Relaxed structures from a DFT study of these cases:
- TiI4 adsorbed on amorphous Si3N4 with 4.3 NH2 and 4.3 NH per nm²
- the reaction N-H* + TiI4 → N-TiI3* + HI on amorphous Si3N4 with 4.3 NH2 and 4.3 NH per nm²

They can include metastable forms and reference structures, such as a clean host or a free molecule. Learned potentials proposed many of the starting structures, and made any amorphous part.

A slab (H28I4N46Si31Ti), relaxed in r2SCAN+rVV10 with the first 39 atoms held:
110
Lattice="10.7284 0 0 0.5929 10.8538 0 0 0 27.5" pbc="T T F"
H 2.188 4.547 6
H 5.754 2.33 6.18
H 10.494 4.26 6.169
H 3.997 7.335 6.398
H 6.981 8.052 6.418
H 3.483 2.948 6.589
H 6.258 10.457 6.727
H 5.228 4.858 6.786
Si 1.007 4.578 6.898
H 1.956 8.568 7.009
H 10.335 1.802 7.178
N 3.734 6.919 7.282
Si 5.192 1.868 7.478
N 3.711 2.662 7.536
N 8.811 6.255 7.483
H 2.967 10.382 7.474
N 5.474 0.144 7.553
H 8.732 0.884 7.606
H 11.187 8.916 7.608
N 0.959 6.191 7.706
Si 7.428 7.49 7.714
N 8.138 0.096 7.828
Si 4.791 5.75 7.882
Si 2.231 7.385 7.867
N 10.335 8.554 8.019
N 1.193 3.546 8.276
Si 10.277 6.88 8.401
N 3.258 10.443 8.433
Si 10.619 2.415 8.501
N 6.178 6.616 8.522
Si 6.696 0.455 8.708
N 6.376 2.136 8.84
Si 2.89 3.427 8.774
Si 9.291 9.658 8.783
Si 8.696 4.95 8.914
N 7.897 8.588 8.904
N 9.094 3.269 8.985
N 3.942 4.813 9.137
N 2.371 7.853 9.543
N 0.541 1.127 9.547
Si 2.261 0.802 9.61
Si 3.475 9.261 9.644
Si 7.501 3.03 9.832
N 9.797 5.97 9.781
N 7.27 4.736 9.879
N 3.07 2.265 10.003
N 4.977 8.655 10.027
Si 6.646 8.909 10.042
Si 6.428 6.195 10.215
N 7.101 10.53 10.342
N 9.649 10.498 10.316
Si 3.911 5.095 10.826
N 3.401 10.579 10.839
Si 10.53 0.244 10.873
Si 1.953 7.063 11.104
N 7.04 7.58 11.089
N 5.009 6.279 11.228
N 2.283 5.34 11.277
N 7.811 2.467 11.447
Si 10.015 5.755 11.439
Si 8.417 10.341 11.513
Si 3.658 2.448 11.627
N 4.608 3.801 11.618
Si 4.72 7.926 11.624
N 0.99 9.685 11.625
N 10.512 4.117 11.781
N 11.095 7.065 11.764
N 3.042 7.977 12.132
N 4.761 1.275 12.231
N 10.482 1.35 12.229
Si 4.446 10.693 12.227
Si 9.437 2.781 12.262
Si 1.419 4.253 12.382
Si 10.606 8.594 12.419
N 8.928 8.866 12.364
H 5.11 3.999 12.485
N 8.685 6 12.479
Si 6.482 1.801 12.552
N 2.2 2.685 12.582
Si 7.893 7.5 12.57
N 5.305 9.262 12.586
N 7.419 0.416 12.893
Si 2.152 9.3 12.871
Si 1.251 1.376 13.145
H 8.651 5.38 13.279
N 2.995 10.802 13.385
H 5.484 9.112 13.574
H 7.845 10.708 13.719
N 6.249 2.98 13.756
N 9.132 3.188 13.916
N 0.805 8.856 13.873
N 1.297 4.817 14.005
H 7.062 3.487 14.078
H 1.006 5.777 14.147
N 7.094 7.495 14.068
H 9.906 3.693 14.341
H 6.643 6.675 14.442
H 8.775 2.481 14.545
H 5.587 2.792 14.501
H 2.074 4.606 14.622
H 0.864 8.261 14.685
H 7.003 8.285 14.69
N 0.898 1.338 14.878
H 0.076 0.762 15.065
H 0.797 2.215 15.379
Ti 2.679 0.182 15.609
I 3.502 8.28 15.715
I 6.05 10.751 15.899
I 3.437 2.783 16.201
I 1.297 0.018 17.845

A slab (H28I4N46Si31Ti), relaxed in r2SCAN+rVV10 with the first 39 atoms held:
110
Lattice="10.7284 0 0 0.5929 10.8538 0 0 0 27.5" pbc="T T F"
H 2.188 4.547 6
H 5.754 2.33 6.18
H 10.494 4.26 6.169
H 3.997 7.335 6.398
H 6.981 8.052 6.418
H 3.483 2.948 6.589
H 6.258 10.457 6.727
H 5.228 4.858 6.786
Si 1.007 4.578 6.898
H 1.956 8.568 7.009
H 10.335 1.802 7.178
N 3.734 6.919 7.282
Si 5.192 1.868 7.478
N 3.711 2.662 7.536
N 8.811 6.255 7.483
H 2.967 10.382 7.474
N 5.474 0.144 7.553
H 8.732 0.884 7.606
H 11.187 8.916 7.608
N 0.959 6.191 7.706
Si 7.428 7.49 7.714
N 8.138 0.096 7.828
Si 4.791 5.75 7.882
Si 2.231 7.385 7.867
N 10.335 8.554 8.019
N 1.193 3.546 8.276
Si 10.277 6.88 8.401
N 3.258 10.443 8.433
Si 10.619 2.415 8.501
N 6.178 6.616 8.522
Si 6.696 0.455 8.708
N 6.376 2.136 8.84
Si 2.89 3.427 8.774
Si 9.291 9.658 8.783
Si 8.696 4.95 8.914
N 7.897 8.588 8.904
N 9.094 3.269 8.985
N 3.942 4.813 9.137
N 2.371 7.853 9.543
Si 2.252 0.791 9.62
N 0.531 1.135 9.571
Si 3.487 9.261 9.63
Si 7.494 3.033 9.842
N 9.804 5.951 9.787
N 7.273 4.744 9.886
N 3.076 2.253 9.989
N 4.982 8.635 10.001
Si 6.642 8.921 10.041
Si 6.431 6.204 10.219
N 7.104 10.534 10.339
N 9.651 10.501 10.326
Si 3.927 5.094 10.822
N 3.395 10.549 10.823
Si 10.509 0.291 10.92
Si 1.964 7.056 11.078
N 7.032 7.601 11.113
N 5.016 6.284 11.244
N 2.301 5.344 11.273
N 7.777 2.477 11.464
Si 10.024 5.751 11.456
Si 8.414 10.339 11.516
Si 3.646 2.451 11.613
N 4.635 3.788 11.591
Si 4.72 7.943 11.615
N 11.096 7.087 11.695
N 0.93 9.721 11.716
N 10.518 4.132 11.877
N 3.033 7.985 12.107
N 4.723 1.268 12.235
N 10.466 1.378 12.28
Si 9.411 2.788 12.305
Si 4.364 10.71 12.279
Si 1.456 4.277 12.404
Si 10.61 8.561 12.398
N 8.953 8.87 12.393
Si 6.433 1.782 12.544
H 5.093 3.997 12.476
N 8.707 6.029 12.507
N 2.219 2.704 12.562
Si 7.903 7.516 12.578
N 5.244 9.281 12.595
Si 2.187 9.345 12.814
N 7.345 0.385 12.878
Si 1.258 1.43 13.241
H 8.641 5.381 13.285
N 2.911 10.825 13.339
H 5.699 9.108 13.487
N 6.166 2.884 13.822
H 7.959 10.746 13.76
N 8.975 3.183 13.938
N 1.486 5.147 13.896
N 0.961 8.514 13.914
H 1.23 7.514 13.969
N 7.053 7.655 14.062
H 6.925 3.434 14.199
H 2.394 5.517 14.165
H 8.565 2.402 14.443
H 6.496 6.886 14.409
H 5.425 2.701 14.481
H 9.813 3.426 14.457
H 1.094 4.68 14.705
N 0.799 1.941 14.815
H 7.558 8.091 14.825
H 10.774 1.419 15.25
H 1.568 1.97 15.475
I 3.545 7.685 15.779
I 9.484 10.217 15.884
Ti 1.037 8.746 15.99
I 10.658 6.689 17.071
I 1.983 10.439 17.764

A slab (H28I4N46Si31Ti), relaxed in r2SCAN+rVV10 with the first 39 atoms held:
110
Lattice="10.7284 0 0 0.5929 10.8538 0 0 0 27.5" pbc="T T F"
H 2.188 4.547 6
H 5.754 2.33 6.18
H 10.494 4.26 6.169
H 3.997 7.335 6.398
H 6.981 8.052 6.418
H 3.483 2.948 6.589
H 6.258 10.457 6.727
H 5.228 4.858 6.786
Si 1.007 4.578 6.898
H 1.956 8.568 7.009
H 10.335 1.802 7.178
N 3.734 6.919 7.282
Si 5.192 1.868 7.478
N 3.711 2.662 7.536
N 8.811 6.255 7.483
H 2.967 10.382 7.474
N 5.474 0.144 7.553
H 8.732 0.884 7.606
H 11.187 8.916 7.608
N 0.959 6.191 7.706
Si 7.428 7.49 7.714
N 8.138 0.096 7.828
Si 4.791 5.75 7.882
Si 2.231 7.385 7.867
N 10.335 8.554 8.019
N 1.193 3.546 8.276
Si 10.277 6.88 8.401
N 3.258 10.443 8.433
Si 10.619 2.415 8.501
N 6.178 6.616 8.522
Si 6.696 0.455 8.708
N 6.376 2.136 8.84
Si 2.89 3.427 8.774
Si 9.291 9.658 8.783
Si 8.696 4.95 8.914
N 7.897 8.588 8.904
N 9.094 3.269 8.985
N 3.942 4.813 9.137
N 2.371 7.853 9.543
N 0.54 1.127 9.547
Si 2.261 0.802 9.61
Si 3.475 9.261 9.644
Si 7.501 3.03 9.832
N 9.796 5.97 9.781
N 7.27 4.736 9.879
N 3.071 2.264 10.003
N 4.977 8.655 10.026
Si 6.646 8.909 10.043
Si 6.428 6.196 10.215
N 7.102 10.53 10.342
N 9.65 10.498 10.316
Si 3.911 5.096 10.826
N 3.402 10.579 10.839
Si 10.53 0.245 10.873
Si 1.953 7.063 11.103
N 7.041 7.58 11.089
N 5.009 6.279 11.229
N 2.283 5.341 11.278
N 7.811 2.467 11.447
Si 10.015 5.755 11.439
Si 8.417 10.341 11.513
Si 3.658 2.448 11.627
N 4.608 3.801 11.618
Si 4.719 7.926 11.624
N 0.99 9.685 11.626
N 10.512 4.117 11.78
N 11.095 7.065 11.763
N 3.041 7.978 12.132
N 4.76 1.276 12.231
N 10.482 1.349 12.229
Si 4.445 10.694 12.228
Si 9.437 2.78 12.262
Si 1.419 4.253 12.382
Si 10.607 8.594 12.419
N 8.928 8.866 12.364
H 5.11 3.998 12.485
N 8.686 6 12.479
Si 6.482 1.801 12.552
N 2.201 2.685 12.582
Si 7.894 7.5 12.57
N 5.304 9.263 12.586
N 7.419 0.416 12.893
Si 2.152 9.3 12.871
Si 1.251 1.377 13.145
H 8.651 5.38 13.279
N 2.995 10.803 13.385
H 5.49 9.112 13.572
H 7.846 10.708 13.719
N 6.249 2.981 13.756
N 9.132 3.189 13.916
N 0.804 8.857 13.873
N 1.295 4.818 14.004
H 7.063 3.487 14.077
H 1.003 5.777 14.145
N 7.094 7.496 14.068
H 9.906 3.693 14.341
H 6.641 6.677 14.441
H 8.773 2.482 14.545
H 5.589 2.791 14.502
H 2.071 4.607 14.623
H 0.864 8.262 14.685
H 7.008 8.286 14.692
N 0.898 1.34 14.878
H 0.076 0.765 15.067
H 0.799 2.218 15.379
Ti 2.679 0.184 15.611
I 3.503 8.283 15.716
I 6.052 10.752 15.899
I 3.438 2.784 16.202
I 1.297 0.022 17.847

A slab (H28I4N46Si31Ti), relaxed in r2SCAN+rVV10 with the first 39 atoms held:
110
Lattice="10.7284 0 0 0.5929 10.8538 0 0 0 27.5" pbc="T T F"
H 2.188 4.547 6
H 5.754 2.33 6.18
H 10.494 4.26 6.169
H 3.997 7.335 6.398
H 6.981 8.052 6.418
H 3.483 2.948 6.589
H 6.258 10.457 6.727
H 5.228 4.858 6.786
Si 1.007 4.578 6.898
H 1.956 8.568 7.009
H 10.335 1.802 7.178
N 3.734 6.919 7.282
Si 5.192 1.868 7.478
N 3.711 2.662 7.536
N 8.811 6.255 7.483
H 2.967 10.382 7.474
N 5.474 0.144 7.553
H 8.732 0.884 7.606
H 11.187 8.916 7.608
N 0.959 6.191 7.706
Si 7.428 7.49 7.714
N 8.138 0.096 7.828
Si 4.791 5.75 7.882
Si 2.231 7.385 7.867
N 10.335 8.554 8.019
N 1.193 3.546 8.276
Si 10.277 6.88 8.401
N 3.258 10.443 8.433
Si 10.619 2.415 8.501
N 6.178 6.616 8.522
Si 6.696 0.455 8.708
N 6.376 2.136 8.84
Si 2.89 3.427 8.774
Si 9.291 9.658 8.783
Si 8.696 4.95 8.914
N 7.897 8.588 8.904
N 9.094 3.269 8.985
N 3.942 4.813 9.137
N 2.371 7.853 9.543
Si 2.264 0.794 9.616
N 0.541 1.139 9.564
Si 3.485 9.26 9.633
Si 7.498 3.031 9.837
N 9.801 5.96 9.782
N 7.275 4.742 9.891
N 3.078 2.26 9.995
N 4.981 8.63 10.002
Si 6.64 8.92 10.041
Si 6.426 6.203 10.217
N 7.103 10.534 10.346
N 9.642 10.521 10.313
Si 3.925 5.093 10.824
N 3.429 10.563 10.813
Si 10.526 0.255 10.89
Si 1.965 7.063 11.102
N 7.028 7.596 11.107
N 5.013 6.282 11.246
N 2.3 5.337 11.284
Si 10.026 5.748 11.441
N 7.799 2.464 11.455
Si 8.424 10.335 11.514
Si 3.671 2.446 11.612
N 4.642 3.791 11.592
Si 4.712 7.944 11.619
N 0.97 9.668 11.59
N 10.515 4.116 11.82
N 11.107 7.045 11.752
N 3.041 7.987 12.135
N 4.749 1.268 12.238
N 10.489 1.35 12.271
Si 9.431 2.768 12.273
Si 4.386 10.707 12.269
Si 1.439 4.246 12.376
Si 10.636 8.571 12.415
N 8.962 8.862 12.364
Si 6.46 1.777 12.548
H 5.118 3.995 12.468
N 8.717 6.026 12.504
N 2.23 2.699 12.571
Si 7.916 7.518 12.556
N 5.256 9.278 12.598
Si 2.143 9.349 12.829
N 7.387 0.388 12.893
Si 1.293 1.383 13.185
H 8.544 5.321 13.21
N 2.924 10.827 13.314
H 5.751 9.121 13.469
N 6.207 2.914 13.794
N 0.864 8.8 13.845
H 8.009 10.756 13.778
N 9.05 3.217 13.909
N 1.362 4.817 14.021
H 0.948 5.735 14.143
N 7.063 7.655 14.052
H 6.973 3.462 14.152
H 9.772 3.762 14.366
H 6.497 6.883 14.376
H 8.645 2.541 14.545
H 5.481 2.729 14.474
H 2.254 4.814 14.505
H 0.927 8.247 14.684
H 7.594 8.032 14.826
N 0.817 1.806 14.87
H 10.529 1.861 14.884
H 1.155 2.76 15.04
I 3.732 1.75 16.271
I 10.011 10.727 16.358
Ti 1.316 0.603 16.592
I 2.825 9.05 16.948
I 0.944 1.685 18.894

A slab (H28I4N46Si31Ti), relaxed in r2SCAN+rVV10 with the first 39 atoms held:
110
Lattice="10.7284 0 0 0.5929 10.8538 0 0 0 27.5" pbc="T T F"
H 2.188 4.547 6
H 5.754 2.33 6.18
H 10.494 4.26 6.169
H 3.997 7.335 6.398
H 6.981 8.052 6.418
H 3.483 2.948 6.589
H 6.258 10.457 6.727
H 5.228 4.858 6.786
Si 1.007 4.578 6.898
H 1.956 8.568 7.009
H 10.335 1.802 7.178
N 3.734 6.919 7.282
Si 5.192 1.868 7.478
N 3.711 2.662 7.536
N 8.811 6.255 7.483
H 2.967 10.382 7.474
N 5.474 0.144 7.553
H 8.732 0.884 7.606
H 11.187 8.916 7.608
N 0.959 6.191 7.706
Si 7.428 7.49 7.714
N 8.138 0.096 7.828
Si 4.791 5.75 7.882
Si 2.231 7.385 7.867
N 10.335 8.554 8.019
N 1.193 3.546 8.276
Si 10.277 6.88 8.401
N 3.258 10.443 8.433
Si 10.619 2.415 8.501
N 6.178 6.616 8.522
Si 6.696 0.455 8.708
N 6.376 2.136 8.84
Si 2.89 3.427 8.774
Si 9.291 9.658 8.783
Si 8.696 4.95 8.914
N 7.897 8.588 8.904
N 9.094 3.269 8.985
N 3.942 4.813 9.137
N 2.371 7.853 9.543
Si 2.262 0.791 9.619
N 0.542 1.139 9.554
Si 3.484 9.255 9.636
Si 7.494 3.033 9.843
N 9.797 5.978 9.791
N 7.276 4.745 9.885
N 3.079 2.254 9.992
N 4.984 8.636 9.987
Si 6.639 8.929 10.034
Si 6.43 6.202 10.219
N 7.096 10.539 10.341
N 9.627 10.536 10.301
Si 3.923 5.082 10.825
N 3.409 10.555 10.842
Si 10.504 0.275 10.866
Si 1.972 7.034 11.085
N 6.992 7.617 11.133
N 5.018 6.267 11.233
N 2.291 5.317 11.271
N 7.784 2.487 11.468
Si 10.019 5.761 11.453
Si 8.414 10.338 11.511
Si 3.659 2.44 11.614
N 4.627 3.785 11.61
Si 4.761 7.931 11.602
N 0.958 9.684 11.559
N 10.501 4.125 11.814
N 0.397 7.051 11.789
N 3.068 7.964 12.069
N 4.745 1.268 12.223
N 10.457 1.355 12.246
Si 9.411 2.787 12.281
N 8.984 8.863 12.332
Si 4.41 10.705 12.289
Si 1.423 4.239 12.385
Si 10.648 8.594 12.407
H 5.1 3.985 12.49
N 8.695 6.034 12.499
Si 6.453 1.776 12.564
N 2.206 2.681 12.558
Si 7.919 7.54 12.577
N 5.246 9.269 12.605
Si 2.199 9.324 12.691
N 7.335 0.356 12.879
Si 1.244 1.388 13.157
H 8.575 5.362 13.248
N 2.884 10.792 13.324
H 5.781 9.126 13.457
H 7.588 0.003 13.797
N 6.198 2.899 13.818
N 0.971 8.806 13.845
N 9.072 3.204 13.927
N 1.334 4.785 14.02
N 7.121 7.731 14.075
H 6.97 3.439 14.18
H 0.914 5.69 14.188
H 9.845 3.686 14.376
H 1.139 7.987 14.417
H 8.687 2.5 14.549
H 5.51 2.651 14.522
H 6.527 7.027 14.486
H 2.184 4.724 14.568
H 7.603 8.261 14.792
N 0.839 1.521 14.867
H 10.594 1.71 15.077
H 1.436 2.176 15.367
Ti 1.996 10.359 15.617
I 3.464 8.078 15.808
I 9.789 10.362 15.927
I 3.875 0.988 15.995
I 1.87 10.614 18.218

A slab (H28I4N46Si31Ti), relaxed in r2SCAN+rVV10 with the first 39 atoms held:
110
Lattice="10.7284 0 0 0.5929 10.8538 0 0 0 27.5" pbc="T T F"
H 2.188 4.547 6
H 5.754 2.33 6.18
H 10.494 4.26 6.169
H 3.997 7.335 6.398
H 6.981 8.052 6.418
H 3.483 2.948 6.589
H 6.258 10.457 6.727
H 5.228 4.858 6.786
Si 1.007 4.578 6.898
H 1.956 8.568 7.009
H 10.335 1.802 7.178
N 3.734 6.919 7.282
Si 5.192 1.868 7.478
N 3.711 2.662 7.536
N 8.811 6.255 7.483
H 2.967 10.382 7.474
N 5.474 0.144 7.553
H 8.732 0.884 7.606
H 11.187 8.916 7.608
N 0.959 6.191 7.706
Si 7.428 7.49 7.714
N 8.138 0.096 7.828
Si 4.791 5.75 7.882
Si 2.231 7.385 7.867
N 10.335 8.554 8.019
N 1.193 3.546 8.276
Si 10.277 6.88 8.401
N 3.258 10.443 8.433
Si 10.619 2.415 8.501
N 6.178 6.616 8.522
Si 6.696 0.455 8.708
N 6.376 2.136 8.84
Si 2.89 3.427 8.774
Si 9.291 9.658 8.783
Si 8.696 4.95 8.914
N 7.897 8.588 8.904
N 9.094 3.269 8.985
N 3.942 4.813 9.137
N 2.371 7.853 9.543
Si 2.257 0.795 9.62
N 0.536 1.133 9.567
Si 3.491 9.261 9.631
Si 7.493 3.031 9.844
N 9.795 5.967 9.781
N 7.279 4.746 9.896
N 3.059 2.27 10.015
N 4.989 8.638 9.992
Si 6.643 8.929 10.041
Si 6.435 6.211 10.217
N 7.12 10.536 10.346
N 9.664 10.505 10.32
Si 3.941 5.088 10.824
N 3.409 10.555 10.814
Si 10.53 0.27 10.917
Si 1.984 7.061 11.087
N 7.025 7.614 11.124
N 5.017 6.29 11.217
N 2.323 5.345 11.312
Si 10.011 5.749 11.436
N 7.785 2.459 11.463
Si 8.443 10.325 11.519
Si 3.652 2.469 11.637
N 4.675 3.783 11.58
Si 4.735 7.946 11.614
N 0.397 7.034 11.728
N 0.947 9.692 11.696
N 10.511 4.116 11.8
N 3.049 8.005 12.094
N 4.726 1.274 12.242
N 10.494 1.375 12.276
Si 9.417 2.775 12.282
Si 4.372 10.715 12.271
Si 1.423 4.294 12.383
Si 10.66 8.517 12.43
N 9.004 8.853 12.385
H 5.057 4.051 12.483
N 8.718 6.036 12.514
Si 6.443 1.766 12.554
N 2.233 2.767 12.633
Si 7.917 7.531 12.58
N 5.234 9.286 12.602
Si 2.201 9.353 12.822
N 7.37 0.368 12.891
H 8.57 5.333 13.234
N 2.328 -0.001 13.313
Si 1.27 1.434 13.252
H 5.826 9.153 13.421
H 7.878 10.682 13.742
N 6.203 2.796 13.887
N 8.995 3.226 13.898
N 1.024 8.514 13.916
N 1.131 5.085 14.004
N 7.054 7.785 14.035
H 6.794 3.571 14.138
H 10.848 5.219 14.08
H 6.294 7.165 14.303
H 8.389 2.583 14.395
H 5.318 2.808 14.369
H 9.824 3.339 14.474
H 0.684 9.162 14.627
H 1.337 4.367 14.705
I 4.188 5.769 14.688
N 0.783 1.882 14.84
H 7.668 7.908 14.834
H 10.713 1.4 15.232
Ti 1.745 6.812 15.38
H 1.522 1.888 15.534
I 9.846 7.113 16.125
I 2.906 8.831 16.611
I 1.803 5.084 17.463

A slab (H28N46Si31), relaxed in r2SCAN+rVV10 with the first 39 atoms held:
105
Lattice="10.7284 0 0 0.5929 10.8538 0 0 0 27.5" pbc="T T F"
H 2.188 4.547 6
H 5.754 2.33 6.18
H 10.494 4.26 6.169
H 3.997 7.335 6.398
H 6.981 8.052 6.418
H 3.483 2.948 6.589
H 6.258 10.457 6.727
H 5.228 4.858 6.786
Si 1.007 4.578 6.898
H 1.956 8.568 7.009
H 10.335 1.802 7.178
N 3.734 6.919 7.282
Si 5.192 1.868 7.478
N 3.711 2.662 7.536
N 8.811 6.255 7.483
H 2.967 10.382 7.474
N 5.474 0.144 7.553
H 8.732 0.884 7.606
H 11.187 8.916 7.608
N 0.959 6.191 7.706
Si 7.428 7.49 7.714
N 8.138 0.096 7.828
Si 4.791 5.75 7.882
Si 2.231 7.385 7.867
N 10.335 8.554 8.019
N 1.193 3.546 8.276
Si 10.277 6.88 8.401
N 3.258 10.443 8.433
Si 10.619 2.415 8.501
N 6.178 6.616 8.522
Si 6.696 0.455 8.708
N 6.376 2.136 8.84
Si 2.89 3.427 8.774
Si 9.291 9.658 8.783
Si 8.696 4.95 8.914
N 7.897 8.588 8.904
N 9.094 3.269 8.985
N 3.942 4.813 9.137
N 2.371 7.853 9.543
Si 2.261 0.795 9.617
N 0.538 1.134 9.557
Si 3.487 9.26 9.627
Si 7.498 3.029 9.837
N 9.798 5.967 9.785
N 7.273 4.739 9.89
N 3.066 2.267 10.008
N 4.98 8.624 9.998
Si 6.639 8.916 10.04
Si 6.424 6.198 10.215
N 7.101 10.53 10.345
N 9.645 10.518 10.316
Si 3.917 5.095 10.823
N 3.43 10.558 10.805
Si 10.526 0.267 10.896
Si 1.964 7.064 11.101
N 7.039 7.587 11.096
N 5.013 6.282 11.247
N 2.291 5.34 11.268
Si 10.035 5.743 11.443
N 7.792 2.459 11.457
Si 8.424 10.339 11.511
Si 3.645 2.451 11.636
N 4.625 3.793 11.605
Si 4.701 7.942 11.613
N 0.966 9.681 11.611
N 10.527 4.112 11.799
N 11.11 7.051 11.762
N 3.035 7.988 12.145
N 4.742 1.272 12.246
N 10.484 1.357 12.263
Si 9.441 2.777 12.272
Si 4.383 10.705 12.258
Si 1.444 4.259 12.396
Si 10.637 8.575 12.422
N 8.958 8.863 12.376
Si 6.454 1.778 12.537
H 5.099 4.014 12.475
N 8.721 6.017 12.504
Si 7.921 7.505 12.54
N 2.221 2.703 12.617
N 5.269 9.275 12.581
Si 2.147 9.366 12.838
N 7.387 0.392 12.9
Si 1.263 1.385 13.241
H 8.61 5.334 13.246
N 2.954 10.827 13.311
H 5.754 9.11 13.456
H 7.838 10.666 13.715
N 6.212 2.893 13.816
N 9.048 3.227 13.907
N 0.86 8.814 13.875
N 1.388 4.959 13.975
H 1.373 5.968 14.019
N 7.041 7.63 14.036
H 6.985 3.434 14.176
H 6.429 6.855 14.263
H 9.891 3.563 14.37
H 8.686 2.462 14.465
H 5.465 2.735 14.473
H 0.954 8.154 14.633
H 2.026 4.58 14.658
H 7.633 7.812 14.837
N 0.747 1.717 14.851
H 10.643 1.207 15.118
H 1.462 1.528 15.543

A slab (H27I3N46Si31Ti), relaxed in r2SCAN+rVV10 with the first 39 atoms held:
108
Lattice="10.7284 0 0 0.5929 10.8538 0 0 0 27.5" pbc="T T F"
H 2.188 4.547 6
H 5.754 2.33 6.18
H 10.494 4.26 6.169
H 3.997 7.335 6.398
H 6.981 8.052 6.418
H 3.483 2.948 6.589
H 6.258 10.457 6.727
H 5.228 4.858 6.786
Si 1.007 4.578 6.898
H 1.956 8.568 7.009
H 10.335 1.802 7.178
N 3.734 6.919 7.282
Si 5.192 1.868 7.478
N 3.711 2.662 7.536
N 8.811 6.255 7.483
H 2.967 10.382 7.474
N 5.474 0.144 7.553
H 8.732 0.884 7.606
H 11.187 8.916 7.608
N 0.959 6.191 7.706
Si 7.428 7.49 7.714
N 8.138 0.096 7.828
Si 4.791 5.75 7.882
Si 2.231 7.385 7.867
N 10.335 8.554 8.019
N 1.193 3.546 8.276
Si 10.277 6.88 8.401
N 3.258 10.443 8.433
Si 10.619 2.415 8.501
N 6.178 6.616 8.522
Si 6.696 0.455 8.708
N 6.376 2.136 8.84
Si 2.89 3.427 8.774
Si 9.291 9.658 8.783
Si 8.696 4.95 8.914
N 7.897 8.588 8.904
N 9.094 3.269 8.985
N 3.942 4.813 9.137
N 2.371 7.853 9.543
Si 2.272 0.796 9.612
N 0.551 1.141 9.558
Si 3.488 9.262 9.632
Si 7.492 3.033 9.844
N 9.791 5.973 9.786
N 7.273 4.742 9.888
N 3.103 2.255 9.98
N 4.982 8.627 9.999
Si 6.641 8.918 10.042
Si 6.423 6.201 10.216
N 7.11 10.532 10.346
N 9.653 10.531 10.307
Si 3.931 5.091 10.829
N 3.434 10.565 10.808
Si 10.54 0.256 10.889
Si 1.965 7.072 11.117
N 7.042 7.585 11.09
N 5.011 6.287 11.246
N 2.31 5.34 11.318
Si 10.015 5.763 11.44
N 7.792 2.484 11.482
Si 8.437 10.34 11.507
Si 3.686 2.44 11.597
N 4.663 3.789 11.596
Si 4.703 7.948 11.619
N 0.974 9.671 11.604
N 10.503 4.121 11.788
N 11.111 7.042 11.78
N 3.038 7.993 12.148
N 4.759 1.265 12.232
N 10.502 1.359 12.25
Si 9.46 2.755 12.246
Si 1.427 4.202 12.329
Si 4.386 10.704 12.267
Si 10.638 8.579 12.435
N 8.965 8.869 12.353
N 2.232 2.683 12.516
H 5.105 4.02 12.481
N 8.685 6.007 12.499
Si 7.913 7.525 12.54
Si 6.466 1.764 12.577
N 5.269 9.279 12.584
N 7.418 0.391 12.902
Si 2.142 9.362 12.855
Si 1.297 1.39 13.221
N 2.948 10.828 13.319
H 8.928 5.715 13.448
H 5.773 9.103 13.451
H 7.935 10.688 13.741
N 6.148 2.801 13.911
N 0.856 8.822 13.875
N 9.216 3.061 13.979
N 1.288 4.693 14.034
N 7.046 7.688 14.025
H 8.611 3.858 14.157
H 0.888 5.621 14.167
H 6.487 6.889 14.305
H 8.799 2.249 14.433
H 5.307 2.579 14.426
H 6.848 3.149 14.545
H 2.195 4.703 14.497
H 0.893 8.218 14.683
N 0.871 1.836 14.818
H 7.649 7.908 14.81
H 1.226 1.2 15.529
Ti 10.866 3.375 15.603
I 9.566 5.905 16.007
I 9.198 2.184 17.292
I 2.109 3.909 17.295
